Relaxed crystal structures

Rb4ThO4 (C2/m), relaxed in r2SCAN:
{"group": "C2/m", "cell": {"a": 13.325, "b": 3.794, "c": 9.534, "beta": 120.63}, "sites": [["Rb", "4i", 0.207, 0, 0.8162], ["Rb", "4i", 0.3832, 0, 0.5999], ["Th", "2a", 0, 0, 0], ["O", "4i", 0.1683, 0, 0.2499], ["O", "4i", 0.4306, 0, 0.0843]]}

Tl2ThTe3 (C2/m), relaxed in r2SCAN:
{"group": "C2/m", "cell": {"a": 8.133, "b": 13.941, "c": 8.468, "beta": 108.13}, "sites": [["Tl", "2a", 0, 0, 0], ["Tl", "2d", 0, 0.5, 0.5], ["Tl", "4g", 0, 0.3433, 0], ["Th", "4h", 0, 0.1682, 0.5], ["Te", "4i", 0.2114, 0, 0.7153], ["Te", "8j", 0.2422, 0.1812, 0.2724]]}

K2ThTe3 (C2/m), relaxed in r2SCAN:
{"group": "C2/m", "cell": {"a": 8.204, "b": 14.208, "c": 8.586, "beta": 108.75}, "sites": [["K", "2a", 0, 0, 0], ["K", "2d", 0, 0.5, 0.5], ["K", "4g", 0, 0.3442, 0], ["Th", "4h", 0, 0.168, 0.5], ["Te", "4i", 0.2092, 0, 0.7159], ["Te", "8j", 0.2434, 0.1823, 0.2805]]}

ThOTe (P4/nmm), relaxed in r2SCAN:
{"group": "P4/nmm", "origin": 2, "cell": {"a": 4.041, "c": 8.964}, "sites": [["Th", "2c", 0.25, 0.25, 0.1468], ["O", "2a", 0.75, 0.25, 0], ["Te", "2c", 0.25, 0.25, 0.672]]}

Tl4ThTe4 (C2/m), relaxed in r2SCAN:
{"group": "C2/m", "cell": {"a": 15.327, "b": 4.647, "c": 11.135, "beta": 119.39}, "sites": [["Tl", "4i", 0.1989, 0, 0.7645], ["Tl", "4i", 0.4176, 0, 0.5934], ["Th", "2a", 0, 0, 0], ["Te", "4i", 0.1738, 0, 0.3038], ["Te", "4i", 0.392, 0, 0.071]]}
